Relaxed crystal structures

Sr2Mo2O5 (Cmmm), relaxed in r2SCAN:
{"group": "Cmmm", "cell": {"a": 7.402, "b": 8.104, "c": 3.94}, "sites": [["Sr", "4i", 0, 0.2766, 0], ["Mo", "4h", 0.2142, 0, 0.5], ["O", "2c", 0.5, 0, 0.5], ["O", "4f", 0.25, 0.25, 0.5], ["O", "4g", 0.2104, 0, 0]]}

Sr2Mo2O5 (I4/mmm), relaxed in r2SCAN:
{"group": "I4/mmm", "cell": {"a": 4.012, "c": 45.904}, "sites": [["Mo", "4c", 0, 0.5, 0], ["Mo", "4e", 0, 0, 0.0434], ["Mo", "4e", 0, 0, 0.3189], ["Sr", "4e", 0, 0, 0.4163], ["Sr", "4e", 0, 0, 0.1409], ["Sr", "4e", 0, 0, 0.2215], ["O", "2b", 0, 0, 0.5], ["O", "8g", 0, 0.5, 0.0456], ["O", "4e", 0, 0, 0.0881], ["O", "4e", 0, 0, 0.364], ["O", "8g", 0, 0.5, 0.181], ["O", "4e", 0, 0, 0.2739]]}

Sr2Mo2O5 (Cmcm), relaxed in r2SCAN:
{"group": "Cmcm", "cell": {"a": 4.009, "b": 123.525, "c": 3.934}, "sites": [["Mo", "4c", 0, 0.9918, 0.25], ["Mo", "4c", 0, 0.5076, 0.25], ["Mo", "4c", 0, 0.0232, 0.25], ["Mo", "4c", 0, 0.0566, 0.25], ["Mo", "4c", 0, 0.3923, 0.25], ["Mo", "4c", 0, 0.3595, 0.25], ["Mo", "4c", 0, 0.1916, 0.25], ["Mo", "4c", 0, 0.2244, 0.25], ["Sr", "4c", 0, 0.4601, 0.25], ["Sr", "4c", 0, 0.4286, 0.25], ["Sr", "4c", 0, 0.0928, 0.25], ["Sr", "4c", 0, 0.1241, 0.25], ["Sr", "4c", 0, 0.1554, 0.25], ["Sr", "4c", 0, 0.3233, 0.25], ["Sr", "4c", 0, 0.292, 0.25], ["Sr", "4c", 0, 0.2607, 0.25], ["O", "4c", 0, 0.9751, 0.25], ["O", "4c", 0, 0.5245, 0.25], ["O", "4c", 0, 0.9435, 0.25], ["O", "4c", 0, 0.5565, 0.25], ["O", "4c", 0, 0.8922, 0.25], ["O", "4c", 0, 0.6078, 0.25], ["O", "4c", 0, 0.8596, 0.25], ["O", "4c", 0, 0.6404, 0.25], ["O", "4c", 0, 0.8083, 0.25], ["O", "4c", 0, 0.6917, 0.25], ["O", "4c", 0, 0.7757, 0.25], ["O", "4c", 0, 0.7243, 0.25], ["O", "4c", 0, 0.0401, 0.25], ["O", "4c", 0, 0.0732, 0.25], ["O", "4c", 0, 0.4089, 0.25], ["O", "4c", 0, 0.3759, 0.25], ["O", "4c", 0, 0.3429, 0.25], ["O", "4c", 0, 0.175, 0.25], ["O", "4c", 0, 0.208, 0.25], ["O", "4c", 0, 0.2411, 0.25]]}

Sr2Mo2O5 (Cmmm), relaxed in r2SCAN:
{"group": "Cmmm", "cell": {"a": 7.686, "b": 16.099, "c": 4.032}, "sites": [["Sr", "4i", 0, 0.1267, 0], ["Sr", "4i", 0, 0.36, 0], ["Mo", "4f", 0.25, 0.25, 0.5], ["Mo", "4h", 0.3482, 0, 0.5], ["O", "4e", 0.25, 0.25, 0], ["O", "4g", 0.2863, 0, 0], ["O", "4j", 0, 0.226, 0.5], ["O", "8q", 0.2195, 0.3788, 0.5]]}

Sr2Mo2O5 (Pbam), relaxed in r2SCAN:
{"group": "Pbam", "cell": {"a": 11.748, "b": 16.104, "c": 5.796}, "sites": [["Mo", "4g", 0.0877, 0.9311, 0], ["Mo", "4h", 0.0734, 0.9426, 0.5], ["Mo", "8i", 0.1285, 0.0898, 0.2221], ["Sr", "4g", 0.3966, 0.0976, 0], ["Sr", "4h", 0.6535, 0.0835, 0.5], ["Sr", "4g", 0.667, 0.2095, 0], ["Sr", "4h", 0.4106, 0.2277, 0.5], ["O", "8i", 0.2455, 0.1676, 0.2421], ["O", "8i", 0.1676, 0.872, 0.2537], ["O", "8i", 0.5307, 0.1444, 0.2508], ["O", "4g", 0.2212, 0.0138, 0], ["O", "4h", 0.2045, 0.0269, 0.5], ["O", "4g", 0.034, 0.162, 0], ["O", "4h", 0.045, 0.1486, 0.5]]}

Sr4Mo4O11 (Pba2), relaxed in r2SCAN:
{"group": "Pba2", "cell": {"a": 11.66, "b": 16.771, "c": 5.862}, "sites": [["Sr", "4c", 0.0799, 0.2353, 0], ["Sr", "4c", 0.0856, 0.0954, 0.4858], ["Sr", "4c", 0.1303, 0.9274, 0.9833], ["Sr", "4c", 0.174, 0.7875, 0.4929], ["Mo", "4c", 0.0727, 0.4478, 0.0334], ["Mo", "4c", 0.0888, 0.4349, 0.5066], ["Mo", "4c", 0.1266, 0.5855, 0.3104], ["Mo", "4c", 0.1434, 0.5971, 0.7571], ["O", "2a", 0, 0, 0.2317], ["O", "2a", 0, 0, 0.7408], ["O", "4c", 0.0341, 0.6534, 0.5436], ["O", "4c", 0.0343, 0.8345, 0.7433], ["O", "4c", 0.0417, 0.8364, 0.2385], ["O", "4c", 0.0466, 0.6407, 0.0248], ["O", "4c", 0.1595, 0.384, 0.7792], ["O", "4c", 0.1666, 0.3786, 0.279], ["O", "4c", 0.2029, 0.5284, 0.0249], ["O", "4c", 0.2193, 0.5174, 0.5451], ["O", "4c", 0.2423, 0.6625, 0.2813], ["O", "4c", 0.2481, 0.1692, 0.7662]]}

Sr2Mo2O5 (I4/mmm), relaxed in r2SCAN:
{"group": "I4/mmm", "cell": {"a": 4.008, "c": 60.945}, "sites": [["Mo", "4c", 0, 0.5, 0], ["Mo", "4e", 0, 0, 0.0317], ["Mo", "4e", 0, 0, 0.3652], ["Mo", "4e", 0, 0, 0.3009], ["Sr", "4e", 0, 0, 0.4381], ["Sr", "4e", 0, 0, 0.1054], ["Sr", "4e", 0, 0, 0.1668], ["Sr", "4e", 0, 0, 0.228], ["O", "8g", 0, 0.5, 0.0341], ["O", "8g", 0, 0.5, 0.1351], ["O", "8g", 0, 0.5, 0.1989], ["O", "4e", 0, 0, 0.0662], ["O", "4e", 0, 0, 0.3978], ["O", "4e", 0, 0, 0.3331], ["O", "4e", 0, 0, 0.268]]}

Sr2Mo2O5 (Cmcm), relaxed in r2SCAN:
{"group": "Cmcm", "cell": {"a": 4.009, "b": 121.418, "c": 4.003}, "sites": [["Mo", "4c", 0, 0.992, 0.25], ["Mo", "4c", 0, 0.5074, 0.25], ["Mo", "4c", 0, 0.0233, 0.25], ["Mo", "4c", 0, 0.4248, 0.25], ["Mo", "4c", 0, 0.3925, 0.25], ["Mo", "4c", 0, 0.159, 0.25], ["Mo", "4c", 0, 0.1919, 0.25], ["Mo", "4c", 0, 0.2243, 0.25], ["Sr", "4c", 0, 0.4614, 0.25], ["Sr", "4c", 0, 0.0604, 0.25], ["Sr", "4c", 0, 0.0914, 0.25], ["Sr", "4c", 0, 0.1222, 0.25], ["Sr", "4c", 0, 0.3558, 0.25], ["Sr", "4c", 0, 0.3244, 0.25], ["Sr", "4c", 0, 0.2921, 0.25], ["Sr", "4c", 0, 0.261, 0.25], ["O", "4c", 0, 0.9751, 0.25], ["O", "4c", 0, 0.5246, 0.25], ["O", "4c", 0, 0.9246, 0.25], ["O", "4c", 0, 0.5754, 0.25], ["O", "4c", 0, 0.8926, 0.25], ["O", "4c", 0, 0.6074, 0.25], ["O", "4c", 0, 0.8408, 0.25], ["O", "4c", 0, 0.6592, 0.25], ["O", "4c", 0, 0.8081, 0.25], ["O", "4c", 0, 0.6919, 0.25], ["O", "4c", 0, 0.7758, 0.25], ["O", "4c", 0, 0.7242, 0.25], ["O", "4c", 0, 0.0407, 0.25], ["O", "4c", 0, 0.4411, 0.25], ["O", "4c", 0, 0.4086, 0.25], ["O", "4c", 0, 0.376, 0.25], ["O", "4c", 0, 0.142, 0.25], ["O", "4c", 0, 0.1759, 0.25], ["O", "4c", 0, 0.2079, 0.25], ["O", "4c", 0, 0.241, 0.25]]}

Sr2Mo3O5 (I4/mmm), relaxed in r2SCAN:
{"group": "I4/mmm", "cell": {"a": 4.077, "c": 67.215}, "sites": [["Mo", "2a", 0, 0, 0], ["Mo", "2b", 0, 0, 0.5], ["Mo", "8g", 0, 0.5, 0.0261], ["Mo", "4e", 0, 0, 0.0538], ["Mo", "4e", 0, 0, 0.3536], ["Mo", "4e", 0, 0, 0.2956], ["Sr", "4e", 0, 0, 0.4191], ["Sr", "4e", 0, 0, 0.1203], ["Sr", "4e", 0, 0, 0.1752], ["Sr", "4e", 0, 0, 0.2299], ["O", "8g", 0, 0.5, 0.0566], ["O", "8g", 0, 0.5, 0.1468], ["O", "8g", 0, 0.5, 0.2041], ["O", "4e", 0, 0, 0.0848], ["O", "4e", 0, 0, 0.3828], ["O", "4e", 0, 0, 0.3246], ["O", "4e", 0, 0, 0.266]]}

Sr2Mo2O5 (C2/m), relaxed in r2SCAN:
{"group": "C2/m", "cell": {"a": 5.575, "b": 62.623, "c": 5.575, "beta": 90.09}, "sites": [["Mo", "4i", 0.3076, 0, 0.1922], ["Mo", "4i", 0.1726, 0, 0.6725], ["Mo", "4g", 0, 0.0303, 0], ["Mo", "4h", 0, 0.4696, 0.5], ["Mo", "4g", 0, 0.3658, 0], ["Mo", "4h", 0, 0.1343, 0.5], ["Mo", "4g", 0, 0.3006, 0], ["Mo", "4h", 0, 0.1993, 0.5], ["Sr", "4g", 0, 0.4372, 0], ["Sr", "4h", 0, 0.0628, 0.5], ["Sr", "4g", 0, 0.1042, 0], ["Sr", "4h", 0, 0.3958, 0.5], ["Sr", "4g", 0, 0.1667, 0], ["Sr", "4h", 0, 0.3333, 0.5], ["Sr", "4g", 0, 0.2289, 0], ["Sr", "4h", 0, 0.271, 0.5], ["O", "8j", 0.2995, 0.0328, 0.2004], ["O", "8j", 0.2023, 0.0328, 0.7024], ["O", "8j", 0.2512, 0.1343, 0.2485], ["O", "8j", 0.2496, 0.1344, 0.7492], ["O", "8j", 0.2487, 0.1991, 0.2497], ["O", "8j", 0.252, 0.1991, 0.7508], ["O", "4g", 0, 0.0646, 0], ["O", "4h", 0, 0.4354, 0.5], ["O", "4g", 0, 0.3985, 0], ["O", "4h", 0, 0.1012, 0.5], ["O", "4g", 0, 0.3332, 0], ["O", "4h", 0, 0.1668, 0.5], ["O", "4g", 0, 0.2679, 0], ["O", "4h", 0, 0.2324, 0.5]]}

Sr2Mo2O5 (C2/c), relaxed in r2SCAN:
{"group": "C2/c", "cell": {"a": 15.313, "b": 7.679, "c": 13.181, "beta": 104.37}, "sites": [["Sr", "8f", 0.0804, 0.0266, 0.1971], ["Sr", "8f", 0.1649, 0.0367, 0.4705], ["Sr", "8f", 0.2062, 0.3128, 0.8032], ["Mo", "8f", 0.0045, 0.2612, 0.9935], ["Mo", "8f", 0.042, 0.4908, 0.3743], ["Mo", "8f", 0.1279, 0.4965, 0.0833], ["O", "4a", 0, 0, 0], ["O", "8f", 0.0457, 0.2298, 0.3715], ["O", "8f", 0.0593, 0.2348, 0.867], ["O", "8f", 0.079, 0.4889, 0.2222], ["O", "8f", 0.1238, 0.2357, 0.6046], ["O", "8f", 0.1372, 0.2239, 0.0856], ["O", "8f", 0.1745, 0.4891, 0.4482], ["O", "8f", 0.2367, 0.0022, 0.3217]]}
